Relaxed surfaces of InZr3Ru4 (Im-3m)

Miller indices refer to the conventional cell with roughly a = 6.5 Å. A slab's termination, or an adsorbate's site, needn't be the most stable one. Unless it was free, the lattice is the bulk crystal's, which may come from another functional.

A (110) slab (3 In, 12 Ru and 9 Zr atoms), relaxed in r2SCAN with the first 8 atoms held:
24
Lattice="5.6032 0 0 -1.8677 5.2828 0 0 0 26.4375" pbc="T T F"
Zr 0 0 12.075
Ru 2.802 0 12.075
Ru -0.934 2.641 12.075
In 1.868 2.641 12.075
Ru 0.934 1.321 14.363
Zr 3.735 1.321 14.363
Zr 0 3.962 14.363
Ru 2.802 3.962 14.363
In 0 0 7.354
Zr 1.868 2.641 7.516
Ru 2.802 0 7.672
Ru -0.934 2.641 7.672
Ru 0.933 1.319 9.773
Zr 3.743 1.316 9.763
Zr -0.007 3.967 9.763
Ru 2.803 3.964 9.773
In 0 0 16.631
Ru 2.802 0 16.679
Ru -0.934 2.641 16.679
Zr 1.868 2.641 16.676
Ru 1.02 1.443 18.84
Ru 2.715 3.84 18.84
Zr 3.883 1.216 18.935
Zr -0.148 4.067 18.935

A (211) slab (4 In, 16 Ru and 12 Zr atoms), relaxed in r2SCAN with the first 16 atoms held:
32
Lattice="5.6032 0 0 0 9.15 0 0 0 24.2449" pbc="T T F"
Zr 1.868 0 10.141
Ru 4.669 0 10.141
In 1.868 4.575 10.141
Ru 4.669 4.575 10.141
Zr 0 2.288 11.462
Ru 2.802 2.288 11.462
Zr 0 6.863 11.462
Ru 2.802 6.863 11.462
Ru 0.934 0 12.783
In 3.735 0 12.783
Ru 0.934 4.575 12.783
Zr 3.735 4.575 12.783
Zr 1.868 2.288 14.103
Ru 4.669 2.288 14.103
Zr 1.868 6.863 14.103
Ru 4.669 6.863 14.103
In 5.551 0 7.475
Ru 3.172 4.575 7.633
Zr 0.115 4.575 7.669
Ru 2.751 0 7.761
Zr 3.681 2.28 8.729
Zr 3.681 6.87 8.729
Ru 0.858 2.288 8.861
Ru 0.858 6.862 8.861
Zr 0.037 0 15.413
Ru 2.84 4.575 15.406
Ru 2.89 0 15.51
In 0.044 4.575 15.533
Ru 1.019 2.177 16.488
Ru 1.019 6.973 16.488
Zr 3.828 2.315 16.641
Zr 3.828 6.835 16.641

A (321) slab (6 In, 24 Ru and 18 Zr atoms), relaxed in r2SCAN with the first 16 atoms held:
48
Lattice="5.6032 0 0 -1.8677 13.9769 0 0 0 24.5106" pbc="T T F"
Ru 0.934 3.494 10.958
Zr 3.735 3.494 10.958
Zr 0 10.483 10.958
Ru 2.802 10.483 10.958
Zr 1.868 0.998 11.823
Ru 4.669 0.998 11.823
Ru 0.934 7.987 11.823
In 3.735 7.987 11.823
Zr 1.868 5.491 12.688
Ru 4.669 5.491 12.688
Ru 0.934 12.479 12.688
Zr 3.735 12.479 12.688
In 0 2.995 13.552
Ru 2.802 2.995 13.552
Ru -0.934 9.984 13.552
Zr 1.868 9.984 13.552
Zr 3.632 6.426 7.632
Ru 3.241 13.408 7.649
Zr 0.173 13.438 7.699
Ru 0.967 6.491 7.798
In 1.855 3.891 8.212
Zr 3.668 10.989 8.34
Ru 4.631 4.083 8.522
Ru 0.849 10.958 8.506
Zr -0.037 1.509 9.135
Ru -0.989 8.464 9.158
Zr 1.842 8.482 9.23
Ru 2.768 1.503 9.271
Zr -0.002 5.985 10.112
Ru 2.788 5.971 10.107
Ru -0.889 12.981 10.105
In 1.921 12.985 10.135
Ru 0.893 0.476 14.403
Zr 3.686 0.509 14.409
Zr 0.027 7.489 14.401
Ru 2.846 7.472 14.403
Ru 1.044 5.001 15.233
Ru 2.818 11.999 15.23
Zr 3.839 4.968 15.344
In 0.031 11.928 15.4
Ru 1.051 9.407 15.958
Ru 4.642 2.293 16.081
Zr 3.733 9.442 16.136
Zr 1.729 2.567 16.16
Ru -0.918 7.056 16.726
Ru 2.623 0.273 16.766
Zr -1.845 13.909 16.875
In 1.907 6.948 17.01

A (100) slab (4 In, 16 Ru and 12 Zr atoms), relaxed in r2SCAN:
32
Lattice="6.4701 0 0 0 6.4701 0 0 0 27.9401" pbc="T T F"
Ru 1.743 1.727 7.836
Ru 1.743 4.744 7.836
Zr 3.19 0 9.044
In 6.417 0 9.036
Zr 0.049 3.235 9.094
Zr 3.226 3.235 9.247
Ru 4.859 1.605 10.715
Ru 4.859 4.865 10.715
Ru 1.581 1.607 10.751
Ru 1.581 4.863 10.751
Zr 3.225 0 12.33
Zr 6.452 0 12.349
In 3.217 3.235 12.372
Zr 6.435 3.235 12.357
Ru 1.592 1.619 13.962
Ru 4.827 1.616 13.978
Ru 1.592 4.851 13.962
Ru 4.827 4.854 13.978
Zr 3.2 0 15.583
In 6.452 0 15.568
Zr 3.217 3.235 15.591
Zr 6.46 3.235 15.61
Ru 1.624 1.63 17.226
Ru 4.816 1.628 17.189
Ru 1.624 4.84 17.226
Ru 4.816 4.842 17.189
Zr 6.461 0 18.693
Zr 3.284 0 18.846
In 3.182 3.235 18.904
Zr 6.425 3.235 18.896
Ru 4.978 1.509 20.104
Ru 4.978 4.962 20.104
